Relaxed structures from a DFT study of self-trapped holes (a peroxide at charge +2) in amorphous In-Ga-Zn oxide (In:Ga:Zn = 3:1:2)

They can include metastable forms and reference structures, such as a clean host or a free molecule. Learned potentials proposed many of the starting structures, and made any amorphous part.

A periodic cell (Ga12In36O96Zn24, charge +2), relaxed in r2SCAN:
168
Lattice="13.0138 0 0 0 13.0138 0 0 0 13.0138" pbc="T T T"
O 12.208 2.845 0.055
O 2.079 0.741 0.179
In 8.572 4.384 0.229
O 10.636 0.029 0.286
O 3.339 3.181 0.377
In 5.347 4.3 0.434
O 4.699 9.657 0.452
O 7.527 12.946 0.506
O 1.959 8.172 0.643
Zn 10.011 8.993 0.619
O 4.614 12.926 0.63
In 1.394 10.088 1.058
Zn 11.771 11.635 1.115
O 6.986 3.135 1.253
In 1.11 6.425 1.331
O 9.617 10.793 1.334
Ga 9.17 12.649 1.277
O 12.419 5.158 1.424
Zn 10.739 6.107 1.46
O 7.417 8.383 1.618
O 4.678 7.151 1.732
Ga 12.347 3.316 1.832
Zn 6.071 12.705 1.914
Zn 2.513 12.986 1.861
O 9.028 5.271 2.11
O 10.223 7.811 2.241
In 5.466 9.029 2.203
In 2.758 3.334 2.341
O 12.529 10.156 2.321
O 2.74 11.099 2.339
O 12.383 0.125 2.355
Zn 8.229 10.11 2.417
O 4.818 4.281 2.613
O 2.458 5.397 2.574
O 0.806 2.8 2.713
O 10.802 2.821 2.693
O 6.448 10.944 2.722
O 9.17 0.193 3.026
O 3.208 1.359 3.065
In 8.249 7.163 3.134
O 0.611 12.767 3.094
Ga 4.604 6.081 3.224
O 0.464 7.222 3.196
In 6.28 2.979 3.294
In 11.881 8.441 3.391
O 6.161 0.83 3.501
In 10.969 1.005 3.721
In 9.641 4.127 3.836
O 6.308 6.517 4.02
Zn 12.733 11.246 4.031
Zn 1.166 1.453 4.067
O 4.698 9.214 4.146
O 8.228 9.23 4.166
In 3.058 10.519 4.306
O 7.981 2.98 4.387
In 1.599 6.017 4.465
In 7.994 0.767 4.743
O 8.889 5.927 4.692
O 1.065 10.057 4.708
In 4.355 0.759 4.756
O 3.653 6.469 4.78
In 6.418 10.486 4.823
O 11.366 4.789 4.978
O 11.132 11.73 4.998
O 12.495 1.514 5.128
O 10.93 8.392 5.228
O 4.933 2.71 5.26
O 1.455 4.121 5.29
O 4.499 11.753 5.347
In 9.701 10.183 5.425
O 2.383 1.347 5.628
O 9.821 1.45 5.632
Zn 7.141 5.76 5.592
O 8.013 11.642 5.562
Zn 3.14 3.361 5.781
In 4.511 7.98 5.938
In 12.559 3.444 6.014
In 10.327 6.345 6.107
O 1.121 7.281 6.149
Ga 1.15 9.127 6.27
O 6.839 0.827 6.523
O 6.208 9.215 6.506
O 3.017 9.569 6.452
In 11.302 0.207 6.609
O 6.594 4.544 6.959
O 8.149 6.777 7.12
Ga 1.682 0.646 7.169
In 6.004 2.562 7.197
Zn 9.659 2.587 7.301
O 0.193 12.593 7.283
O 9.92 4.548 7.394
Ga 7.659 8.504 7.435
O 9.286 9.473 7.384
O 3.65 4.032 7.501
O 12.854 9.527 7.469
Ga 0.403 6.518 7.641
In 4.092 11.149 7.58
In 7.685 12.245 7.612
O 11.638 2.099 7.715
O 0.108 4.645 7.742
O 11.598 6.857 7.729
O 4.64 7.143 7.82
O 9.709 12.514 7.828
Zn 5.01 5.305 7.922
O 3.192 12.956 7.896
Zn 11.094 8.749 7.986
O 1.384 2.044 8.463
In 8.044 5.032 8.527
O 8.177 2.791 8.633
O 5.933 11.628 8.573
In 1.99 4.223 8.694
In 0.158 11.102 8.742
O 5.103 1.879 8.931
O 1.731 6.422 8.943
In 11.231 4.985 9.026
Zn 3.374 7.62 9.104
O 7.249 8.728 9.223
O 3.801 9.744 9.22
Zn 3.166 1.48 9.348
Ga 12.645 1.969 9.298
O 6.07 4.908 9.618
Zn 10.119 12.373 9.721
O 9.418 5.679 9.927
O 10.73 8.652 9.915
O 1.776 11.509 9.866
Zn 5.453 0.131 9.967
O 11.609 11.261 10.037
In 5.67 9.657 10.149
O 10.165 1.207 10.218
O 12.104 3.47 10.237
In 8.894 9.442 10.22
Ga 8.504 2.007 10.276
Zn 5.106 3.292 10.28
O 3.036 3.508 10.325
O 0.695 9.049 10.309
O 8.561 11.398 10.402
O 12.226 6.183 10.561
Ga 2.379 9.848 10.593
O 7.158 0.82 10.734
O 12.907 0.817 10.72
Zn 1.002 7.101 10.809
O 2.931 7.996 10.947
O 3.634 0.523 10.966
Zn 5.852 6.118 11.041
In 10.378 7.008 11.283
In 12.106 9.769 11.378
O 5.65 11.36 11.356
O 5.757 7.996 11.526
In 1.439 12.644 11.591
Zn 7.446 12.149 11.72
In 11.252 1.449 11.95
O 8.741 2.711 12.01
Zn 2.711 4.457 11.964
O 5.384 2.557 12.074
In 12.345 4.657 12.062
O 8.848 8.377 12.068
O 4.263 5.65 12.232
O 2.673 10.815 12.232
O 1.226 5.629 12.316
Ga 3.794 1.444 12.609
Zn 7.082 1.767 12.726
O 10.359 5.403 12.659
O 6.984 5.637 12.7
O 11.56 8.301 12.7
O 0.077 11.159 12.75
Ga 4.398 11.306 12.743
Zn 7.222 7.63 12.836
In 3.901 7.726 12.8

A periodic cell (Ga12In36O96Zn24, charge +2), relaxed in HSE06:
168
Lattice="13.0138 0 0 0 13.0138 0 0 0 13.0138" pbc="T T T"
O 12.175 2.859 0.042
O 2.098 0.704 0.151
In 8.562 4.378 0.235
O 10.682 0.043 0.354
O 3.355 3.14 0.371
In 5.335 4.255 0.431
O 4.695 9.633 0.439
O 7.54 12.975 0.53
O 1.947 8.148 0.635
Zn 9.99 9.005 0.605
O 4.636 12.9 0.597
In 1.389 10.06 1.048
Zn 11.787 11.613 1.151
O 6.97 3.136 1.256
In 1.105 6.403 1.327
Ga 9.184 12.647 1.276
O 12.405 5.169 1.409
Zn 10.716 6.108 1.433
O 9.619 10.797 1.365
O 7.394 8.376 1.648
O 4.667 7.166 1.746
Ga 12.339 3.334 1.816
Zn 6.079 12.712 1.906
Zn 2.478 12.979 1.861
O 9.017 5.277 2.11
O 10.217 7.81 2.227
In 5.45 9.04 2.199
In 2.751 3.327 2.318
O 2.712 11.085 2.327
O 12.386 0.094 2.426
Zn 8.21 10.111 2.413
O 12.549 10.138 2.35
O 4.814 4.287 2.607
O 2.435 5.373 2.558
O 0.805 2.78 2.659
O 10.812 2.852 2.707
O 6.434 10.943 2.72
O 9.197 0.212 3.024
O 3.192 1.36 3.047
In 8.255 7.176 3.149
O 0.595 12.772 3.14
Ga 4.642 6.086 3.225
O 0.467 7.21 3.186
In 6.279 2.995 3.281
In 11.878 8.415 3.364
O 6.151 0.858 3.481
In 10.972 1.047 3.725
In 9.634 4.156 3.828
O 6.33 6.503 4.022
Zn 1.146 1.482 4.065
O 4.699 9.236 4.141
Zn 12.732 11.235 4.071
O 8.231 9.24 4.164
O 7.99 2.993 4.341
In 3.068 10.539 4.294
In 1.625 6.033 4.447
In 4.344 0.776 4.718
In 7.997 0.796 4.692
O 8.901 5.955 4.706
O 1.101 10.088 4.743
O 3.666 6.503 4.752
In 6.422 10.486 4.815
O 11.346 4.79 4.978
O 12.478 1.549 5.132
O 11.128 11.696 5.06
O 4.901 2.721 5.232
O 1.435 4.138 5.247
O 10.936 8.376 5.188
O 4.484 11.783 5.32
In 9.702 10.162 5.407
O 7.998 11.665 5.527
O 2.379 1.366 5.617
O 9.809 1.436 5.635
Zn 7.16 5.792 5.623
Zn 3.107 3.37 5.782
In 4.514 8.001 5.934
In 12.554 3.466 6
In 10.352 6.354 6.099
O 1.15 7.282 6.145
Ga 1.186 9.125 6.278
O 6.847 0.91 6.454
O 6.224 9.21 6.482
O 3.048 9.578 6.461
In 11.248 0.201 6.63
O 6.598 4.537 6.964
Ga 1.656 0.665 7.14
In 5.945 2.589 7.147
O 8.101 6.789 7.168
O 0.165 12.616 7.244
Zn 9.667 2.605 7.311
O 9.312 9.449 7.334
O 9.929 4.573 7.389
Ga 7.67 8.536 7.45
O 3.625 4.069 7.487
O 12.91 9.503 7.503
In 7.647 12.336 7.521
Ga 0.409 6.521 7.624
In 4.101 11.163 7.583
O 11.626 2.082 7.719
O 0.117 4.652 7.714
O 11.61 6.869 7.717
O 4.625 7.153 7.803
Zn 5.016 5.318 7.921
O 9.641 12.541 7.896
O 3.124 12.921 7.89
Zn 11.099 8.762 8.02
O 1.373 2.046 8.447
In 8.05 5.018 8.535
O 5.931 11.729 8.5
O 8.23 2.81 8.67
In 1.976 4.217 8.691
In 0.193 11.14 8.685
O 5.082 1.894 8.879
O 1.712 6.413 8.946
In 11.231 5.006 9.017
Zn 3.332 7.615 9.07
O 7.251 8.915 9.216
O 3.801 9.757 9.214
Zn 3.151 1.456 9.329
Ga 12.635 1.974 9.297
O 6.063 4.901 9.612
Zn 10.105 12.351 9.779
Zn 5.474 0.152 9.921
O 9.426 5.693 9.91
O 10.675 8.677 9.925
O 1.76 11.471 9.88
O 11.667 11.276 9.971
O 12.153 3.508 10.195
In 5.593 9.55 10.219
O 10.21 1.207 10.276
Ga 8.541 1.992 10.289
Zn 5.089 3.277 10.257
O 3.022 3.509 10.309
In 8.852 9.447 10.339
O 0.704 9.002 10.382
O 12.204 6.185 10.564
Ga 2.37 9.821 10.603
O 7.21 0.751 10.663
O 12.955 0.833 10.723
Zn 0.995 7.083 10.83
O 3.664 0.507 10.937
O 2.989 7.999 10.939
O 8.913 11.332 10.93
Zn 5.842 6.055 11.076
In 10.378 7.011 11.277
In 12.09 9.799 11.335
O 5.678 11.291 11.346
O 5.769 7.936 11.548
In 1.443 12.604 11.589
Zn 7.429 12.134 11.738
In 11.328 1.375 11.979
O 8.671 2.734 12.001
Zn 2.704 4.427 11.968
In 12.321 4.651 12.04
O 5.389 2.527 12.052
O 8.825 8.291 12.101
O 2.683 10.798 12.225
O 1.208 5.6 12.312
O 4.248 5.622 12.266
Ga 3.811 1.404 12.589
O 10.341 5.394 12.643
Zn 7.085 1.762 12.727
O 6.961 5.597 12.725
O 11.53 8.353 12.663
Ga 4.409 11.284 12.724
In 3.891 7.697 12.815
O 0.08 11.146 12.758
Zn 7.208 7.573 12.889

A periodic cell (Ga12In36O96Zn24, charge +1, net moment 1 μB), relaxed in HSE06:
168
Lattice="13.0138 0 0 0 13.0138 0 0 0 13.0138" pbc="T T T"
O 12.184 2.805 0.03
O 2.15 0.754 0.068
In 8.593 4.339 0.294
O 10.744 0.109 0.377
O 3.36 3.168 0.36
In 5.335 4.239 0.435
O 4.677 9.652 0.5
O 7.567 12.971 0.477
O 1.959 8.142 0.604
O 4.649 12.9 0.567
Zn 10.112 9.008 0.661
In 1.413 10.083 0.943
Zn 11.881 11.732 1.119
O 6.968 3.098 1.248
Ga 9.216 12.636 1.227
In 1.075 6.404 1.3
O 9.616 10.795 1.335
O 12.418 5.086 1.398
Zn 10.778 6.125 1.503
O 7.418 8.362 1.728
Zn 2.84 12.958 1.67
Ga 12.348 3.264 1.81
O 4.68 7.186 1.79
Zn 6.141 12.73 1.87
O 9.075 5.28 2.16
In 2.701 3.275 2.303
O 10.34 7.85 2.303
In 5.465 9.054 2.251
O 12.568 10.253 2.253
O 2.589 11.148 2.291
Zn 8.239 10.118 2.427
O 2.346 5.291 2.51
O 0.786 2.531 2.593
O 4.818 4.311 2.593
O 10.834 2.793 2.723
O 6.466 10.963 2.694
O 12.534 12.815 2.725
O 9.226 0.196 2.988
O 3.192 1.311 3.011
O 0.384 7.113 3.144
Ga 4.721 6.089 3.245
In 8.355 7.223 3.226
In 6.274 3.016 3.29
O 6.159 0.869 3.447
In 12.043 8.571 3.474
In 11.02 0.976 3.718
In 9.675 4.132 3.862
Zn 1.251 1.219 3.992
O 6.375 6.545 4.04
O 4.596 9.354 4.116
O 8.227 9.266 4.197
Zn 12.869 11.388 4.158
O 8.012 2.997 4.303
In 2.855 10.673 4.316
In 1.613 6.026 4.409
O 0.774 9.664 4.526
In 8.027 0.819 4.64
In 4.364 0.812 4.716
O 3.651 6.523 4.693
O 8.95 5.965 4.776
In 6.365 10.591 4.794
O 1.536 12.28 4.842
O 11.405 4.7 4.997
O 12.578 1.462 5.093
O 11.139 11.687 5.099
O 4.947 2.786 5.156
O 1.44 4.153 5.213
O 10.949 8.374 5.226
O 4.569 11.822 5.308
In 9.691 10.174 5.437
O 8.004 11.711 5.49
O 2.514 1.55 5.644
O 9.842 1.477 5.596
Zn 7.171 5.878 5.666
Zn 3.126 3.43 5.805
In 4.409 8.091 5.854
In 12.661 3.374 6.016
In 10.522 6.336 6.036
O 1.131 7.206 6.169
Ga 1.049 9.051 6.209
O 2.878 9.636 6.294
O 6.905 0.998 6.409
Ga 1.665 0.166 6.51
O 6.085 9.386 6.519
In 11.211 0.23 6.64
O 6.593 4.561 6.951
In 5.93 2.638 7.092
Zn 9.658 2.675 7.274
O 7.833 6.868 7.26
O 9.229 9.456 7.344
O 9.873 4.653 7.366
O 0.082 12.757 7.358
O 3.646 4.198 7.464
Ga 7.531 8.633 7.49
O 12.885 9.499 7.526
In 4.235 11.114 7.453
In 7.655 12.402 7.473
O 11.617 2.163 7.678
Ga 0.405 6.493 7.675
O 11.608 6.883 7.749
O 4.552 7.241 7.718
O 2.951 12.693 7.7
O 0.111 4.648 7.76
Zn 5.044 5.433 7.895
O 9.64 12.525 7.878
Zn 11.024 8.771 8.044
O 5.933 11.893 8.43
O 1.402 2.172 8.511
In 8.008 5.074 8.537
In 0.209 11.188 8.629
O 8.234 2.844 8.662
In 2.022 4.193 8.708
O 4.959 1.909 8.752
Zn 3.028 1.193 9.009
In 11.181 4.952 9.009
O 1.699 6.466 9.014
Zn 3.246 7.698 8.99
O 3.778 9.816 9.052
Ga 12.716 1.996 9.233
O 7.142 9.013 9.262
O 6.037 4.938 9.605
Zn 5.449 0.232 9.834
Zn 10.09 12.268 9.758
O 9.394 5.675 9.934
O 11.659 11.191 9.895
O 1.715 11.464 9.898
O 10.595 8.661 9.95
O 10.117 1.117 10.249
Zn 4.981 3.29 10.155
O 11.995 3.417 10.233
Ga 8.514 1.998 10.268
In 5.407 9.374 10.312
O 3.066 3.701 10.376
In 8.749 9.402 10.432
O 0.816 8.915 10.517
O 12.142 6.12 10.55
Ga 2.416 9.877 10.577
O 7.155 0.78 10.658
O 12.902 0.807 10.661
O 3.644 0.558 10.785
Zn 0.865 7.018 10.83
O 3.402 8.26 10.896
O 8.925 11.302 10.975
Zn 5.88 6.027 11.126
In 10.351 6.986 11.296
In 12.104 9.768 11.288
O 5.666 11.205 11.315
In 1.402 12.647 11.557
O 5.91 7.88 11.674
Zn 7.386 12.118 11.664
In 11.274 1.418 11.883
O 5.38 2.552 11.988
O 8.706 2.72 11.999
Zn 2.704 4.527 12.019
In 12.275 4.606 12.049
O 8.873 8.266 12.193
O 2.702 10.854 12.216
O 1.152 5.638 12.287
O 4.264 5.675 12.329
Ga 3.789 1.494 12.414
O 11.596 8.326 12.643
Zn 7.076 1.761 12.684
O 10.345 5.398 12.699
O 0.079 11.18 12.674
Ga 4.446 11.268 12.702
O 6.991 5.541 12.775
In 3.94 7.714 12.868
Zn 7.284 7.504 13.009
